Relaxed structures from a DFT study of Fe on Si's site at the 90° Shockley partial in Si (Fd-3m)

They can include metastable forms and reference structures, such as a clean host or a free molecule. Learned potentials proposed many of the starting structures, and made any amorphous part.

The defect in the dipole's cell (FeSi575, charge -2, net moment 2 μB), relaxed in r2SCAN:
576
Lattice="18.8602 -18.9094 0.0129 21.0645 18.9094 -0.0214 0 0 15.3992" pbc="T T T"
Si 19.625 -16.151 0.013
Si 21.815 -15.348 0.017
Si 21.732 -12.989 0.012
Si 17.267 -12.219 0.012
Si 23.918 -12.157 0.012
Si 10.544 -9.879 0.014
Si 17.256 -9.85 0.01
Si 23.904 -9.814 0.01
Si 19.484 -9.056 0.011
Si 19.531 -6.694 0.012
Si 26.148 -6.685 0.005
Si 8.259 -5.883 0.009
Si 15.074 -5.902 0.006
Si 21.762 -5.897 0.009
Si 28.359 -5.916 0.028
Si 28.435 -3.572 0.043
Si 15.178 -3.534 0.006
Si 21.887 -3.538 0.009
Si 3.672 -2.755 0.016
Si 17.456 -2.76 0.007
Si 24.127 -2.739 0
Si 17.758 -0.411 0.015
Si 1.065 0.395 0.021
Si 20.001 0.393 -0.001
Si 20.269 2.744 0.01
Si 27.023 2.711 -0.006
Si 7.334 2.792 0.001
Si 13.744 2.891 0.018
Si 29.327 3.422 0.003
Si 22.519 3.54 0.01
Si 36.159 3.51 -0.009
Si 15.955 3.599 0.009
Si 29.345 5.815 0.025
Si 16.016 5.934 0.009
Si 22.621 5.9 0.007
Si 31.591 6.626 -0.007
Si 18.227 6.705 0.004
Si 24.865 6.677 0.01
Si 24.892 9.045 0.004
Si 11.642 9.065 -0.011
Si 18.247 9.052 0.003
Si 13.848 9.827 0.02
Si 20.454 9.848 -0.002
Si 27.127 9.831 0.012
Si 13.822 12.16 0.045
Si 20.417 12.204 -0.008
Si 27.1 12.206 -0.001
Si 16.016 12.94 -0.015
Si 22.626 12.996 -0.008
Si 22.528 15.355 -0.013
Si 30.618 -2.757 0.121
Si 3.334 -0.396 0.077
Si 7.625 0.428 0.071
Si 13.352 0.608 0.265
Si 31.161 -0.494 0.705
Si 11.136 0.614 1.257
Si 33.334 -0.603 1.7
Si 11.724 -3.427 1.806
Si 10.576 2.866 1.76
Si 16.292 -16.157 1.922
Si 18.497 -15.354 1.935
Si 18.408 -12.996 1.933
Si 25.02 -12.957 1.923
Si 13.88 -12.27 1.932
Si 20.617 -12.202 1.934
Si 13.888 -9.874 1.927
Si 20.596 -9.844 1.933
Si 27.189 -9.815 1.908
Si 16.129 -9.07 1.937
Si 29.408 -9.091 1.928
Si 9.429 -9.045 1.94
Si 22.805 -9.041 1.935
Si 29.412 -6.771 1.935
Si 16.173 -6.692 1.941
Si 22.844 -6.69 1.935
Si 9.435 -6.639 1.929
Si 18.422 -5.91 1.938
Si 25.059 -5.902 1.929
Si 11.689 -5.827 1.868
Si 4.829 -3.531 1.945
Si 18.537 -3.545 1.942
Si 25.161 -3.55 1.934
Si 33.755 -2.895 1.925
Si 20.792 -2.752 1.931
Si 14.065 -2.705 1.91
Si 21.064 -0.399 1.925
Si 27.625 -0.416 1.922
Si 23.335 0.392 1.883
Si 37.656 0.389 1.869
Si 16.971 2.748 1.937
Si 23.622 2.743 1.932
Si 4.066 2.763 1.931
Si 32.702 3.357 1.916
Si 19.198 3.54 1.936
Si 25.909 3.496 1.931
Si 6.218 3.609 1.905
Si 12.71 3.727 1.923
Si 32.705 5.778 1.914
Si 19.299 5.895 1.929
Si 25.985 5.872 1.931
Si 12.733 6.035 1.93
Si 14.95 6.734 1.933
Si 21.523 6.695 1.929
Si 8.339 6.771 1.863
Si 28.261 9.033 1.939
Si 14.953 9.061 1.938
Si 21.555 9.055 1.925
Si 17.154 9.842 1.927
Si 23.779 9.848 1.925
Si 17.114 12.184 1.92
Si 23.752 12.213 1.92
Si 19.303 12.99 1.916
Si 25.976 13.013 1.923
Si 19.2 15.342 1.901
Si 21.385 16.145 1.907
Si 21.042 18.502 1.904
Si 31.599 -5.989 2.006
Si 31.574 -3.657 2.044
Si 27.376 -2.776 1.959
Si 7.055 -2.704 1.955
Si 14.537 -0.376 2.011
Si 4.467 0.415 1.997
Si 16.758 0.394 1.963
Si 30.352 2.632 2.011
Si 28.246 6.636 1.956
Si 6.783 -0.338 2.105
Si 29.817 0.325 2.384
Si 11.238 -0.343 3.467
Si 34.285 0.336 3.673
Si 9.463 3.683 3.695
Si 26.09 -9.066 3.84
Si 12.775 -9.037 3.844
Si 12.796 -6.636 3.824
Si 10.663 -2.65 3.755
Si 24.308 -0.4 3.848
Si 36.578 -0.415 3.781
Si 1.074 0.401 3.83
Si 26.527 0.367 3.815
Si 33.974 2.699 3.816
Si 13.686 2.779 3.829
Si 36.196 3.525 3.828
Si 9.447 6.008 3.764
Si 31.603 6.628 3.848
Si 24.872 6.689 3.849
Si 18.239 9.03 3.847
Si 24.907 9.065 3.848
Si 20.445 9.836 3.849
Si 20.411 12.194 3.84
Si 27.142 12.26 3.845
Si 22.617 12.988 3.842
Si 22.513 15.345 3.832
Si 18.108 16.144 3.831
Si 19.628 -16.148 3.861
Si 21.816 -15.345 3.867
Si 15.055 -13.017 3.852
Si 21.725 -12.993 3.86
Si 17.279 -12.218 3.858
Si 23.919 -12.194 3.857
Si 10.545 -9.876 3.86
Si 17.261 -9.853 3.858
Si 23.89 -9.85 3.856
Si 19.487 -9.062 3.859
Si 19.528 -6.702 3.859
Si 26.1 -6.738 3.853
Si 28.315 -6.032 3.854
Si 15.06 -5.874 3.864
Si 21.753 -5.904 3.859
Si 8.322 -5.802 3.862
Si 28.338 -3.724 3.867
Si 34.82 -3.621 3.867
Si 15.139 -3.497 3.871
Si 21.864 -3.548 3.858
Si 8.31 -3.386 3.853
Si 3.648 -2.761 3.858
Si 24.09 -2.756 3.856
Si 17.436 -2.747 3.869
Si 3.313 -0.403 3.862
Si 17.734 -0.397 3.926
Si 13.438 0.421 3.905
Si 20.004 0.393 3.881
Si 20.274 2.745 3.861
Si 26.987 2.701 3.889
Si 7.288 2.894 3.856
Si 15.905 3.544 3.858
Si 22.522 3.54 3.854
Si 29.347 5.825 3.912
Si 15.995 5.894 3.855
Si 22.627 5.905 3.852
Si 18.211 6.68 3.853
Si 11.641 6.771 3.852
Si 11.64 9.091 3.858
Si 13.859 9.814 3.869
Si 27.146 9.87 3.852
Si 13.844 12.137 3.889
Si 16.024 12.948 3.858
Si 30.472 -2.858 3.998
Si 29.322 3.427 3.963
Si 7.695 0.603 4.123
Si 29.886 -0.621 4.563
Si 9.902 0.606 5.123
Si 27.693 -0.611 5.578
Si 10.44 2.85 5.628
Si 11.716 -3.436 5.74
Si 33.437 -0.429 5.693
Si 37.697 0.395 5.705
Si 8.351 6.748 5.715
Si 21.097 18.511 5.743
Si 16.286 -16.157 5.782
Si 18.494 -15.36 5.79
Si 18.404 -13.001 5.788
Si 25.016 -12.944 5.796
Si 13.935 -12.212 5.781
Si 20.614 -12.21 5.789
Si 20.586 -9.854 5.787
Si 13.914 -9.836 5.769
Si 27.194 -9.828 5.761
Si 16.15 -9.052 5.782
Si 22.794 -9.06 5.782
Si 29.401 -9.065 5.793
Si 9.429 -9.047 5.787
Si 16.187 -6.684 5.78
Si 22.823 -6.714 5.786
Si 29.402 -6.743 5.8
Si 9.435 -6.646 5.784
Si 31.611 -6.01 5.825
Si 18.433 -5.907 5.785
Si 25.033 -5.942 5.78
Si 11.685 -5.833 5.763
Si 25.098 -3.607 5.788
Si 4.81 -3.543 5.777
Si 18.546 -3.548 5.785
Si 27.305 -2.897 5.777
Si 20.797 -2.752 5.788
Si 33.71 -2.798 5.767
Si 7.023 -2.706 5.769
Si 14.029 -2.699 5.821
Si 21.073 -0.401 5.802
Si 4.298 0.407 5.819
Si 23.307 0.405 5.791
Si 16.958 2.744 5.788
Si 4.065 2.772 5.782
Si 23.601 2.755 5.789
Si 19.193 3.531 5.784
Si 25.874 3.53 5.788
Si 32.854 3.502 5.78
Si 6.224 3.629 5.8
Si 12.655 3.58 5.756
Si 12.701 5.926 5.763
Si 19.297 5.891 5.78
Si 25.969 5.897 5.783
Si 32.778 5.877 5.771
Si 14.918 6.681 5.778
Si 21.523 6.686 5.778
Si 28.223 6.678 5.801
Si 14.943 9.017 5.784
Si 21.553 9.048 5.774
Si 28.252 9.06 5.783
Si 17.148 9.806 5.773
Si 23.777 9.838 5.773
Si 17.126 12.147 5.764
Si 23.745 12.204 5.766
Si 19.308 12.985 5.765
Si 25.965 13.003 5.766
Si 19.219 15.343 5.755
Si 21.403 16.148 5.761
Si 31.585 -3.687 5.859
Si 6.513 -0.372 5.882
Si 16.608 0.4 5.857
Si 30.628 2.684 5.874
Si 14.28 -0.338 5.952
Si 31.259 0.375 6.132
Si 9.809 -0.374 7.31
Si 10.41 -2.681 7.596
Si 26.765 0.339 7.581
Si 34.504 0.361 7.608
Si 9.458 3.675 7.588
Si 9.437 5.998 7.642
Si 19.623 -16.151 7.721
Si 21.813 -15.35 7.72
Si 15.062 -13.004 7.714
Si 21.729 -12.992 7.715
Si 17.283 -12.207 7.716
Si 23.916 -12.161 7.714
Si 10.548 -9.866 7.715
Si 17.261 -9.841 7.714
Si 23.899 -9.819 7.711
Si 12.785 -9.055 7.698
Si 19.488 -9.054 7.714
Si 26.107 -9.036 7.688
Si 12.819 -6.669 7.676
Si 19.528 -6.692 7.716
Si 26.135 -6.696 7.704
Si 8.258 -5.881 7.708
Si 15.078 -5.898 7.708
Si 21.757 -5.899 7.714
Si 28.349 -5.933 7.724
Si 28.398 -3.589 7.731
Si 34.821 -3.64 7.663
Si 8.184 -3.508 7.697
Si 15.181 -3.531 7.709
Si 21.87 -3.54 7.719
Si 3.673 -2.753 7.72
Si 17.46 -2.758 7.714
Si 24.105 -2.747 7.714
Si 17.766 -0.409 7.729
Si 24.458 -0.402 7.662
Si 36.715 -0.412 7.659
Si 1.06 0.395 7.739
Si 20.015 0.391 7.725
Si 20.267 2.743 7.714
Si 27.022 2.702 7.676
Si 34.001 2.699 7.715
Si 7.332 2.792 7.701
Si 13.743 2.89 7.718
Si 22.515 3.539 7.717
Si 29.331 3.451 7.728
Si 36.211 3.538 7.704
Si 15.954 3.598 7.71
Si 29.353 5.845 7.709
Si 16.016 5.933 7.709
Si 22.619 5.899 7.709
Si 31.607 6.641 7.697
Si 11.642 6.74 7.684
Si 18.227 6.702 7.705
Si 24.862 6.679 7.712
Si 18.249 9.048 7.703
Si 24.89 9.048 7.703
Si 11.642 9.063 7.691
Si 13.859 9.799 7.707
Si 20.455 9.848 7.699
Si 27.122 9.843 7.708
Si 13.844 12.123 7.723
Si 20.419 12.204 7.694
Si 27.097 12.215 7.696
Si 16.029 12.932 7.677
Si 22.626 12.998 7.694
Si 22.529 15.357 7.692
Si 18.111 16.132 7.676
Si 30.616 -2.874 7.82
Si 3.331 -0.395 7.785
Si 7.621 0.428 7.77
Si 13.353 0.607 7.966
Si 31.172 -0.626 8.271
Si 11.135 0.613 8.955
Si 33.329 -0.62 9.372
Si 11.724 -3.426 9.507
Si 10.575 2.865 9.46
Si 18.498 -15.354 9.647
Si 18.409 -12.996 9.641
Si 25.019 -12.957 9.625
Si 13.886 -12.263 9.638
Si 20.619 -12.201 9.639
Si 13.892 -9.868 9.631
Si 20.598 -9.843 9.636
Si 27.187 -9.817 9.61
Si 16.132 -9.066 9.641
Si 29.403 -9.09 9.629
Si 9.429 -9.041 9.641
Si 22.808 -9.038 9.638
Si 29.406 -6.769 9.639
Si 16.176 -6.688 9.645
Si 22.849 -6.686 9.638
Si 9.436 -6.637 9.628
Si 18.426 -5.907 9.644
Si 25.065 -5.898 9.632
Si 11.689 -5.825 9.57
Si 4.829 -3.531 9.648
Si 25.17 -3.545 9.639
Si 33.769 -2.911 9.604
Si 14.065 -2.704 9.612
Si 20.8 -2.749 9.648
Si 21.106 -0.399 9.648
Si 27.633 -0.416 9.616
Si 23.401 0.386 9.63
Si 37.654 0.386 9.639
Si 23.633 2.741 9.629
Si 4.066 2.762 9.634
Si 16.97 2.751 9.64
Si 32.718 3.374 9.635
Si 19.197 3.541 9.64
Si 25.919 3.488 9.632
Si 6.218 3.609 9.606
Si 12.71 3.727 9.622
Si 32.712 5.792 9.622
Si 19.299 5.896 9.632
Si 25.989 5.868 9.626
Si 12.733 6.034 9.631
Si 14.95 6.732 9.634
Si 21.523 6.695 9.632
Si 28.244 6.652 9.647
Si 8.338 6.769 9.564
Si 28.259 9.044 9.626
Si 14.954 9.059 9.641
Si 21.554 9.055 9.627
Si 17.154 9.84 9.625
Si 23.779 9.848 9.626
Si 17.115 12.181 9.621
Si 23.752 12.213 9.622
Si 19.304 12.988 9.619
Si 25.975 13.013 9.625
Si 19.201 15.34 9.613
Si 21.385 16.144 9.615
Si 21.043 18.501 9.635
Si 16.293 -16.158 9.651
Si 31.619 -6.068 9.68
Si 31.623 -3.764 9.709
Si 18.543 -3.542 9.651
Si 27.39 -2.772 9.662
Si 7.055 -2.705 9.656
Si 14.537 -0.376 9.713
Si 4.469 0.415 9.701
Si 16.757 0.396 9.669
Si 30.36 2.687 9.715
Si 6.784 -0.338 9.806
Si 29.835 0.368 9.849
Si 11.235 -0.343 11.165
Si 9.464 3.683 11.395
Si 12.773 -9.037 11.547
Si 26.101 -9.046 11.542
Si 12.796 -6.636 11.525
Si 10.661 -2.65 11.454
Si 36.477 -0.43 11.51
Si 34.109 0.262 11.482
Si 1.083 0.402 11.546
Si 13.685 2.78 11.529
Si 36.152 3.498 11.54
Si 9.447 6.007 11.465
Si 24.878 6.684 11.548
Si 18.236 9.034 11.549
Si 24.909 9.06 11.545
Si 20.408 12.193 11.545
Si 27.144 12.255 11.544
Si 22.615 12.986 11.544
Si 22.51 15.343 11.539
Si 18.09 16.143 11.536
Si 19.632 -16.147 11.569
Si 21.82 -15.341 11.57
Si 15.037 -13.038 11.562
Si 21.73 -12.988 11.563
Si 17.265 -12.228 11.563
Si 23.924 -12.185 11.559
Si 10.545 -9.877 11.561
Si 17.258 -9.859 11.561
Si 23.901 -9.837 11.558
Si 19.487 -9.062 11.561
Si 19.538 -6.699 11.562
Si 26.126 -6.711 11.555
Si 28.337 -5.978 11.56
Si 15.059 -5.874 11.566
Si 21.767 -5.895 11.564
Si 8.322 -5.804 11.563
Si 28.401 -3.653 11.577
Si 34.805 -3.626 11.575
Si 15.138 -3.496 11.573
Si 21.895 -3.538 11.567
Si 8.31 -3.388 11.553
Si 30.59 -2.883 11.611
Si 3.647 -2.764 11.562
Si 17.435 -2.746 11.572
Si 24.132 -2.739 11.572
Si 3.319 -0.405 11.569
Si 17.74 -0.397 11.628
Si 24.458 -0.393 11.587
Si 26.743 0.349 11.635
Si 13.434 0.423 11.604
Si 20.015 0.393 11.585
Si 20.281 2.746 11.561
Si 27.015 2.711 11.581
Si 33.919 2.651 11.556
Si 7.289 2.893 11.557
Si 15.903 3.549 11.56
Si 22.532 3.538 11.554
Si 29.342 5.841 11.589
Si 15.993 5.9 11.559
Si 22.632 5.903 11.551
Si 31.596 6.629 11.554
Si 18.209 6.684 11.554
Si 11.64 6.772 11.552
Si 11.637 9.091 11.559
Si 13.857 9.811 11.574
Si 20.444 9.837 11.551
Si 27.149 9.864 11.552
Si 13.839 12.132 11.604
Si 16.017 12.947 11.553
Si 29.315 3.462 11.688
Si 7.699 0.603 11.823
Si 30.401 -0.553 11.921
Si 9.904 0.606 12.824
Si 10.441 2.85 13.328
Si 11.714 -3.437 13.44
Si 28.129 -0.478 13.422
Si 32.978 -0.517 13.433
Si 37.66 0.381 13.398
Si 8.352 6.75 13.414
Si 21.074 18.507 13.439
Si 16.27 -16.168 13.482
Si 18.481 -15.364 13.489
Si 18.402 -13.002 13.488
Si 25.018 -12.943 13.496
Si 13.892 -12.247 13.481
Si 20.614 -12.204 13.488
Si 13.899 -9.861 13.469
Si 20.597 -9.844 13.487
Si 27.194 -9.826 13.461
Si 9.427 -9.051 13.488
Si 16.137 -9.064 13.481
Si 29.397 -9.061 13.491
Si 22.809 -9.039 13.482
Si 16.183 -6.693 13.479
Si 22.858 -6.685 13.486
Si 29.398 -6.74 13.501
Si 9.434 -6.649 13.484
Si 31.594 -5.994 13.534
Si 18.431 -5.911 13.483
Si 25.076 -5.889 13.482
Si 11.683 -5.835 13.463
Si 18.55 -3.551 13.483
Si 4.813 -3.549 13.478
Si 25.208 -3.539 13.488
Si 20.804 -2.751 13.485
Si 27.432 -2.752 13.497
Si 33.7 -2.791 13.471
Si 7.024 -2.708 13.469
Si 14.025 -2.699 13.52
Si 21.101 -0.402 13.495
Si 4.309 0.408 13.519
Si 16.601 0.402 13.55
Si 23.348 0.399 13.484
Si 30.481 2.462 13.541
Si 16.959 2.745 13.487
Si 4.07 2.773 13.481
Si 23.616 2.752 13.486
Si 32.71 3.409 13.485
Si 19.194 3.535 13.481
Si 25.888 3.524 13.488
Si 6.227 3.631 13.5
Si 12.656 3.581 13.456
Si 32.733 5.807 13.471
Si 12.701 5.927 13.463
Si 19.297 5.894 13.478
Si 25.976 5.892 13.482
Si 14.915 6.691 13.484
Si 21.525 6.686 13.476
Si 28.231 6.665 13.505
Si 14.936 9.03 13.496
Si 21.554 9.047 13.473
Si 28.254 9.048 13.484
Si 17.143 9.813 13.474
Si 23.78 9.834 13.472
Si 17.115 12.154 13.469
Si 23.747 12.2 13.466
Si 19.299 12.985 13.467
Si 25.968 12.996 13.468
Si 19.202 15.342 13.46
Si 21.39 16.146 13.462
Si 31.579 -3.674 13.572
Si 6.52 -0.373 13.582
Si 14.274 -0.337 13.649
Fe 30.688 0.164 13.947
Si 9.811 -0.374 15.011
Si 34.354 0.301 15.212
Si 10.41 -2.682 15.296
Si 36.618 -0.417 15.319
Si 26.81 0.35 15.276
Si 9.46 3.676 15.288
Si 9.439 5.999 15.341
Si 15.042 -13.027 15.405
Si 12.779 -9.062 15.395
Si 26.111 -9.027 15.386
Si 12.816 -6.675 15.373
Si 34.794 -3.639 15.372
Si 8.185 -3.51 15.397
Si 24.487 -0.396 15.365
Si 33.941 2.651 15.38
Si 11.643 6.742 15.382
Si 18.085 16.137 15.376
